Relaxed structures: Pm-3m ZrIr3(110) on Pnma SrTa2O6(100)

2 cells of ZrIr3(110) on 1 of SrTa2O6(100), with [1-10] along [001]; the film is strained by +0.6% and −3.3% in the plane and +1.3% along its normal. The learned potential PET-MAD placed the film on the substrate, for up to three pairs of terminations. DFT then relaxed up to 6 Å on each side of the interface, with the rest of the substrate held and the rest of the film rigid, and the same atoms of each slab alone.

The interface (30 Ir, 48 O, 8 Sr, 16 Ta and 10 Zr atoms), relaxed in r2SCAN+rVV10:
112
Lattice="5.6083 0 0 0 7.6219 0 0 0 50.4" pbc="T T F"
O 3.246 0.171 7.121
O 3.256 3.652 7.124
Sr 4.843 1.908 7.514
O 1.987 5.719 8.568
Ta 2.438 3.85 8.714
Ta 2.435 7.589 8.712
O 0.524 0.361 9.094
O 2.75 1.909 9.078
O 0.526 3.454 9.093
O 3.594 4.256 10.187
O 3.592 7.184 10.186
O 0.252 5.718 10.844
Ta 5.375 0.009 10.85
Ta 5.375 3.795 10.851
O 4.867 1.907 11.022
O 1.221 0.266 12.149
O 1.223 3.549 12.149
Sr 2.585 5.718 12.051
O 4.384 4.075 12.686
O 4.384 7.357 12.686
Sr 3.018 1.905 12.856
O 0.789 5.716 13.85
O 5.426 1.905 14.037
Ta 0.212 3.841 13.989
Ta 0.212 7.592 13.989
O 2.023 0.383 14.762
O 2.023 3.428 14.762
O 4.827 4.194 15.582
O 4.827 7.239 15.582
O 2.621 5.716 16.307
Ta 3.016 0.03 16.355
Ta 3.016 3.781 16.355
O 3.594 1.905 16.494
Sr 0.214 5.716 17.488
O 1.58 0.264 17.658
O 1.58 3.547 17.658
O 4.028 4.075 18.189
O 4.028 7.357 18.189
Sr 5.394 1.905 18.358
O 2.015 5.716 19.352
O 2.987 1.905 19.54
Ta 2.592 3.841 19.491
Ta 2.592 7.592 19.491
O 0.781 0.383 20.264
O 0.781 3.428 20.264
O 3.586 4.194 21.084
O 3.586 7.239 21.084
O 0.183 5.716 21.809
Ta 5.396 0.03 21.857
Ta 5.396 3.781 21.857
O 4.819 1.905 21.996
Sr 2.59 5.716 22.99
O 1.224 0.264 23.16
O 1.224 3.547 23.16
O 4.386 4.083 23.703
O 4.386 7.349 23.703
Sr 3.019 1.905 23.829
O 0.786 5.716 24.897
O 5.461 1.905 24.99
Ta 0.206 3.835 25
Ta 0.206 7.598 25
O 2.071 0.349 25.746
O 2.071 3.46 25.746
O 4.896 4.072 26.627
O 4.896 7.358 26.628
Ta 3.012 0.078 27.341
Ta 3.012 3.73 27.341
O 3.042 5.715 27.434
O 3.542 1.904 27.603
Sr 0.09 5.715 28.368
O 1.668 0.041 28.63
O 1.668 3.766 28.63
Zr 1.892 0.059 30.712
Zr 1.892 3.744 30.712
Ir 4.655 0.022 30.828
Ir 4.654 3.781 30.828
Ir 0.456 5.712 32.007
Ir 0.433 1.901 32.101
Ir 3.284 1.901 32.119
Ir 3.292 5.712 32.053
Ir 1.872 3.814 33.504
Ir 1.872 7.61 33.504
Zr 4.678 3.823 33.594
Zr 4.678 7.601 33.594
Ir 0.472 1.901 34.944
Ir 3.27 1.901 34.943
Ir 0.477 5.712 34.942
Ir 3.263 5.712 34.937
Zr 1.871 3.806 36.354
Ir 4.675 3.807 36.353
Zr 1.871 7.617 36.354
Ir 4.675 7.618 36.353
Ir 0.469 1.901 37.766
Ir 3.274 1.901 37.767
Ir 0.469 5.712 37.766
Ir 3.274 5.711 37.767
Ir 1.872 3.806 39.16
Zr 4.675 3.808 39.165
Ir 1.872 7.617 39.16
Zr 4.675 7.619 39.165
Ir 0.482 1.9 40.569
Ir 3.264 1.901 40.57
Ir 0.482 5.711 40.569
Ir 3.264 5.712 40.57
Zr 1.874 3.807 42.012
Ir 4.678 3.807 41.992
Zr 1.874 7.618 42.012
Ir 4.678 7.618 41.992
Ir 0.431 1.901 43.253
Ir 3.322 1.898 43.252
Ir 0.431 5.712 43.253
Ir 3.322 5.709 43.252

The strained slab of Pm-3m ZrIr3(110) alone (30 Ir and 10 Zr atoms), relaxed in r2SCAN+rVV10:
40
Lattice="5.6083 0 0 0 7.6219 0 0 0 25.6" pbc="T T F"
Zr 1.934 3.805 6.57
Ir 4.738 3.805 6.63
Zr 1.935 7.616 6.57
Ir 4.738 7.616 6.63
Ir 0.52 1.9 7.852
Ir 3.349 1.9 7.852
Ir 0.52 5.711 7.852
Ir 3.349 5.711 7.852
Ir 1.934 3.805 9.258
Ir 1.934 7.616 9.258
Zr 4.739 3.805 9.362
Zr 4.739 7.616 9.362
Ir 0.539 1.899 10.731
Ir 3.33 1.899 10.731
Ir 0.539 5.71 10.731
Ir 3.33 5.71 10.731
Zr 1.935 3.805 12.139
Ir 4.738 3.805 12.139
Zr 1.935 7.616 12.139
Ir 4.738 7.616 12.139
Ir 0.533 1.9 13.551
Ir 3.338 1.899 13.552
Ir 0.533 5.711 13.551
Ir 3.338 5.71 13.552
Ir 1.936 3.805 14.945
Zr 4.739 3.806 14.95
Ir 1.936 7.616 14.945
Zr 4.739 7.617 14.95
Ir 0.546 1.898 16.354
Ir 3.327 1.9 16.355
Ir 0.546 5.709 16.354
Ir 3.327 5.711 16.355
Zr 1.937 3.805 17.797
Ir 4.742 3.805 17.777
Zr 1.937 7.616 17.797
Ir 4.742 7.616 17.777
Ir 0.495 1.9 19.038
Ir 3.385 1.897 19.037
Ir 0.495 5.711 19.038
Ir 3.385 5.708 19.037

The interface (30 Ir, 48 O, 8 Sr, 16 Ta and 10 Zr atoms), relaxed in r2SCAN+rVV10:
112
Lattice="5.6083 0 0 0 7.6219 0 0 0 50.4" pbc="T T F"
O 3.246 0.171 7.274
O 3.256 3.652 7.277
Sr 4.843 1.908 7.667
O 1.987 5.719 8.721
Ta 2.438 3.85 8.867
Ta 2.435 7.589 8.865
O 0.524 0.361 9.247
O 2.75 1.909 9.231
O 0.526 3.454 9.246
O 3.594 4.256 10.34
O 3.592 7.184 10.339
Ta 5.375 0.009 11.004
Ta 5.375 3.795 11.004
O 0.252 5.718 10.997
O 4.867 1.907 11.175
Sr 2.585 5.718 12.204
O 1.221 0.266 12.302
O 1.223 3.549 12.302
O 4.384 4.075 12.839
O 4.384 7.357 12.839
Sr 3.018 1.905 13.009
O 0.789 5.716 14.003
Ta 0.212 3.841 14.142
Ta 0.212 7.592 14.142
O 5.426 1.905 14.19
O 2.023 0.383 14.915
O 2.023 3.428 14.915
O 4.827 4.194 15.735
O 4.827 7.239 15.735
Ta 3.016 0.03 16.508
Ta 3.016 3.781 16.508
O 2.621 5.716 16.46
O 3.594 1.905 16.647
Sr 0.214 5.716 17.641
O 1.58 0.264 17.811
O 1.58 3.547 17.811
O 4.028 4.075 18.342
O 4.028 7.357 18.342
Sr 5.394 1.905 18.511
O 2.015 5.716 19.505
Ta 2.592 3.841 19.644
Ta 2.592 7.592 19.644
O 2.987 1.905 19.693
O 0.781 0.383 20.417
O 0.781 3.428 20.417
O 3.586 4.194 21.237
O 3.586 7.239 21.237
Ta 5.396 0.03 22.01
Ta 5.396 3.781 22.01
O 0.183 5.716 21.962
O 4.819 1.905 22.149
Sr 2.59 5.716 23.143
O 1.224 0.264 23.313
O 1.224 3.547 23.313
O 4.381 4.081 23.84
O 4.381 7.352 23.84
Sr 3.007 1.906 24.005
O 5.454 1.905 25.144
O 0.771 5.716 25.102
Ta 0.185 3.832 25.15
Ta 0.183 7.604 25.15
O 2.047 0.354 25.917
O 2.047 3.455 25.917
O 4.746 4.085 26.698
O 4.746 7.346 26.698
Ta 2.92 0.091 27.572
Ta 2.92 3.718 27.573
O 2.897 5.715 27.742
O 3.502 1.904 27.891
Sr 0.054 5.715 28.309
O 1.308 0.202 28.545
O 1.307 3.606 28.545
Ir 4.188 0.045 30.499
Ir 1.293 0.073 30.51
Ir 1.291 3.729 30.51
Ir 4.186 3.757 30.497
Zr 2.739 5.711 31.776
Ir 5.547 5.712 31.802
Zr 2.748 1.902 31.898
Ir 5.543 1.901 31.89
Ir 1.345 3.823 33.282
Ir 4.149 3.825 33.285
Ir 1.345 7.601 33.282
Ir 4.149 7.599 33.285
Ir 2.727 1.901 34.68
Zr 5.54 1.901 34.691
Ir 2.723 5.712 34.666
Zr 5.538 5.712 34.696
Ir 1.331 3.806 36.094
Ir 4.134 3.807 36.094
Ir 1.331 7.617 36.094
Ir 4.134 7.618 36.094
Zr 2.732 1.901 37.506
Ir 5.535 1.901 37.506
Zr 2.732 5.712 37.506
Ir 5.535 5.712 37.506
Ir 1.342 3.805 38.91
Ir 4.124 3.806 38.908
Ir 1.342 7.616 38.91
Ir 4.124 7.617 38.908
Zr 5.535 1.901 40.302
Zr 5.535 5.712 40.302
Ir 2.735 1.9 40.369
Ir 2.735 5.711 40.369
Ir 1.339 3.804 41.775
Ir 4.128 3.803 41.781
Ir 1.339 7.615 41.775
Ir 4.128 7.614 41.781
Ir 5.538 1.899 43.003
Ir 5.538 5.71 43.003
Zr 2.731 1.9 43.08
Zr 2.731 5.711 43.08

The strained slab of Pm-3m ZrIr3(110) alone (30 Ir and 10 Zr atoms), relaxed in r2SCAN+rVV10:
40
Lattice="5.6083 0 0 0 7.6219 0 0 0 25.6" pbc="T T F"
Ir 1.294 3.804 6.533
Ir 4.138 3.803 6.533
Ir 1.294 7.614 6.534
Ir 4.138 7.614 6.533
Zr 2.716 1.898 7.805
Ir 5.52 1.898 7.847
Zr 2.716 5.709 7.806
Ir 5.52 5.709 7.847
Ir 1.314 3.803 9.236
Ir 4.117 3.803 9.236
Ir 1.314 7.614 9.236
Ir 4.117 7.614 9.236
Ir 2.715 1.898 10.641
Ir 2.715 5.709 10.641
Zr 5.52 1.898 10.663
Zr 5.52 5.709 10.663
Ir 1.314 3.803 12.051
Ir 4.117 3.804 12.051
Ir 1.314 7.614 12.051
Ir 4.117 7.615 12.051
Zr 2.715 1.898 13.463
Ir 5.519 1.898 13.463
Zr 2.715 5.709 13.463
Ir 5.519 5.709 13.463
Ir 1.325 3.802 14.867
Ir 4.107 3.803 14.866
Ir 1.325 7.613 14.867
Ir 4.107 7.614 14.866
Ir 2.718 1.897 16.326
Zr 5.519 1.898 16.259
Ir 2.718 5.708 16.326
Zr 5.519 5.709 16.259
Ir 1.322 3.801 17.732
Ir 4.111 3.8 17.738
Ir 1.322 7.612 17.732
Ir 4.111 7.611 17.738
Zr 2.714 1.897 19.038
Ir 5.521 1.896 18.96
Zr 2.714 5.708 19.038
Ir 5.521 5.707 18.96
